Relaxed crystal structures

Bi2Mg9Te6 (I213), relaxed in r2SCAN+rVV10:
{"group": "I2_13", "cell": {"a": 12.899}, "sites": [["Bi", "8a", 0.1023, 0.1023, 0.1023], ["Te", "24c", 0.3517, 0.3749, 0.1354], ["Mg", "12b", 0.9632, 0, 0.25], ["Mg", "12b", 0.2376, 0, 0.25], ["Mg", "12b", 0.5115, 0, 0.25]]}

Bi2Mg9Te6 (P-4m2), relaxed in r2SCAN+rVV10:
{"group": "P-4m2", "cell": {"a": 4.634, "c": 25.809}, "sites": [["Mg", "1a", 0, 0, 0], ["Mg", "1b", 0.5, 0.5, 0], ["Bi", "2g", 0, 0.5, 0.0681], ["Mg", "2f", 0.5, 0.5, 0.1352], ["Te", "2g", 0.5, 0, 0.1959], ["Mg", "2e", 0, 0, 0.2568], ["Te", "2g", 0, 0.5, 0.3176], ["Mg", "2f", 0.5, 0.5, 0.3784], ["Te", "2g", 0.5, 0, 0.4392], ["Mg", "1d", 0, 0, 0.5]]}

Bi2Mg10Te7 (C2), relaxed in r2SCAN+rVV10:
{"group": "C2", "cell": {"a": 19.511, "b": 6.563, "c": 10.276, "beta": 108.31}, "sites": [["Mg", "2a", 0, 0, 0], ["Mg", "2a", 0, 0.4774, 0], ["Mg", "4c", 0.2234, 0.9934, 0.3401], ["Mg", "4c", 0.8886, 0.006, 0.3318], ["Mg", "4c", 0.0602, 0.4927, 0.3438], ["Mg", "4c", 0.1732, 0.4954, 0.0055], ["Bi", "4c", 0.1142, 0.246, 0.17], ["Te", "4c", 0.9442, 0.7386, 0.1676], ["Te", "2b", 0, 0.2436, 0.5], ["Te", "4c", 0.2213, 0.2532, 0.8291], ["Te", "4c", 0.334, 0.2521, 0.4933]]}

BiAl3Te3 (C2221), relaxed in r2SCAN+rVV10:
{"group": "C222_1", "cell": {"a": 11.96, "b": 12.371, "c": 6.026}, "sites": [["Al", "4a", 0.3658, 0, 0], ["Al", "8c", 0.1223, 0.247, 0.0354], ["Bi", "4b", 0, 0.6267, 0.25], ["Te", "4b", 0, 0.1133, 0.25], ["Te", "8c", 0.2342, 0.1215, 0.7463]]}

BiAl3Te3 (Cmc21), relaxed in r2SCAN+rVV10:
{"group": "Cmc2_1", "cell": {"a": 8.539, "b": 14.895, "c": 7.036}, "sites": [["Al", "4a", 0, 0.5888, 0.99], ["Al", "8b", 0.2676, 0.331, 0.01], ["Bi", "4a", 0, 0.5873, 0.3795], ["Te", "4a", 0, 0.0803, 0.3789], ["Te", "8b", 0.2697, 0.3375, 0.3919]]}

BiAl3Te3 (Cm), relaxed in r2SCAN+rVV10:
{"group": "Cm", "cell": {"a": 8.495, "b": 8.58, "c": 7.425, "beta": 125.69}, "sites": [["Al", "2a", 0.5, 0, 0], ["Al", "4b", 0.5021, 0.241, 0.4832], ["Bi", "2a", 0.3164, 0, 0.1988], ["Te", "2a", 0.8858, 0, 0.2352], ["Te", "4b", 0.8898, 0.2401, 0.7544]]}

Bi2Mg9Te6 (C2), relaxed in r2SCAN+rVV10:
{"group": "C2", "cell": {"a": 15.558, "b": 9.432, "c": 11.153, "beta": 135.88}, "sites": [["Mg", "2a", 0, 0.125, 0], ["Bi", "4c", 0.2432, 0.0203, 0.1869], ["Te", "4c", 0.9453, 0.2771, 0.714], ["Te", "4c", 0.2514, 0.5337, 0.2118], ["Te", "4c", 0.9544, 0.7737, 0.7012], ["Mg", "4c", 0.0875, 1.0259, 0.8197], ["Mg", "4c", 0.0931, 0.5253, 0.8516], ["Mg", "4c", 0.274, 0.2731, 0.3469], ["Mg", "4c", 0.2457, 0.7827, 0.3406]]}

BiAl3Te3 (R-3m), relaxed in r2SCAN+rVV10:
{"group": "R-3m", "cell": {"a": 8.503, "c": 21.64}, "sites": [["Al", "18h", 0.1766, 0.8234, 0.9509], ["Te", "18h", 0.1777, 0.8223, 0.0754], ["Bi", "6c", 0, 0, 0.2167]]}

Bi2Mg10Te7 (Cmc21), relaxed in r2SCAN+rVV10:
{"group": "Cmc2_1", "cell": {"a": 13.992, "b": 23.681, "c": 7.478}, "sites": [["Mg", "4a", 0, 0.6516, 0.26], ["Mg", "4a", 0, 0.1138, 0.0156], ["Mg", "4a", 0, 0.45, 0.0577], ["Mg", "4a", 0, 0.7812, 1.0218], ["Mg", "8b", 0.1808, 0.6081, 1.0307], ["Mg", "8b", 0.1622, 0.9459, 0.013], ["Mg", "8b", 0.1734, 0.2812, 0.0428], ["Te", "4a", 0, 0.1106, 0.3883], ["Te", "4a", 0, 0.4373, 0.433], ["Te", "4a", 0, 0.7712, 0.4027], ["Bi", "8b", 0.1664, 0.6066, 0.4139], ["Te", "8b", 0.1588, 0.9431, 0.3874], ["Te", "8b", 0.1648, 0.2778, 0.4189]]}

Bi2Mg9Te6 (C2), relaxed in rev-vdW-DF2:
{"group": "C2", "cell": {"a": 15.656, "b": 9.489, "c": 11.253, "beta": 135.88}, "sites": [["Mg", "2a", 0, 0.125, 0], ["Bi", "4c", 0.2427, 0.0216, 0.1837], ["Te", "4c", 0.9439, 0.2806, 0.7138], ["Te", "4c", 0.2531, 0.5364, 0.2135], ["Te", "4c", 0.9529, 0.7756, 0.699], ["Mg", "4c", 0.0853, 0.0291, 0.8169], ["Mg", "4c", 0.0931, 0.5279, 0.8545], ["Mg", "4c", 0.2748, 0.2739, 0.3453], ["Mg", "4c", 0.2462, 0.786, 0.3409]]}

Bi2Mg10Te7 (P21), relaxed in r2SCAN+rVV10:
{"group": "P2_1", "cell": {"a": 12.317, "b": 7.485, "c": 13.722, "beta": 101.68}, "sites": [["Mg", "2a", 0.1466, 0.26, 0.2524], ["Mg", "2a", 0.2793, 0.0215, 0.4694], ["Mg", "2a", 0.923, 0.031, 0.241], ["Mg", "2a", 0.2882, 0.0264, 0.1218], ["Mg", "2a", 0.9531, 0.0562, 0.9167], ["Mg", "2a", 0.6146, 0.0331, 0.6923], ["Mg", "2a", 0.9558, 0.0431, 0.5776], ["Mg", "2a", 0.6097, 0.0146, 0.0231], ["Mg", "2a", 0.2871, 0.017, 0.7941], ["Mg", "2a", 0.6053, 0.0232, 0.3582], ["Bi", "2a", 0.9363, 0.4142, 0.2337], ["Bi", "2a", 0.2696, 0.4093, 0.1212], ["Te", "2a", 0.2684, 0.401, 0.4547], ["Te", "2a", 0.9389, 0.4314, 0.8937], ["Te", "2a", 0.6141, 0.4082, 0.6818], ["Te", "2a", 0.9434, 0.4187, 0.5757], ["Te", "2a", 0.6066, 0.3878, 0.0211], ["Te", "2a", 0.2893, 0.3912, 0.7879], ["Te", "2a", 0.6028, 0.3963, 0.3529]]}

Bi2Mg8Te5 (C2), relaxed in r2SCAN+rVV10:
{"group": "C2", "cell": {"a": 14.553, "b": 6.6, "c": 10.333, "beta": 97.99}, "sites": [["Mg", "2a", 0, 0, 0], ["Mg", "2a", 0, 0.4784, 0], ["Mg", "4c", 0.1449, 0.9977, 0.4324], ["Mg", "4c", 0.2198, 0.5047, 0.1523], ["Mg", "4c", 0.9333, 0.4946, 0.2988], ["Bi", "4c", 0.0762, 0.2473, 0.2171], ["Te", "4c", 0.1422, 0.738, 0.9271], ["Te", "2b", 0, 0.7604, 0.5], ["Te", "4c", 0.2127, 0.2546, 0.6398]]}

Bi2Mg8Te5 (P3m1), relaxed in r2SCAN+rVV10:
{"group": "P3m1", "cell": {"a": 4.597, "c": 26.079}, "sites": [["Bi", "1a", 0, 0, 0], ["Mg", "1c", "2/3", "1/3", 0.0532], ["Bi", "1b", "1/3", "2/3", 0.1315], ["Mg", "1a", 0, 0, 0.1627], ["Mg", "1b", "1/3", "2/3", 0.2432], ["Te", "1a", 0, 0, 0.2824], ["Mg", "1a", 0, 0, 0.3907], ["Te", "1b", "1/3", "2/3", 0.4233], ["Mg", "1b", "1/3", "2/3", 0.5314], ["Te", "1a", 0, 0, 0.5648], ["Mg", "1a", 0, 0, 0.6728], ["Te", "1c", "2/3", "1/3", 0.7059], ["Mg", "1c", "2/3", "1/3", 0.814], ["Te", "1b", "1/3", "2/3", 0.8469], ["Mg", "1b", "1/3", "2/3", 0.9546]]}
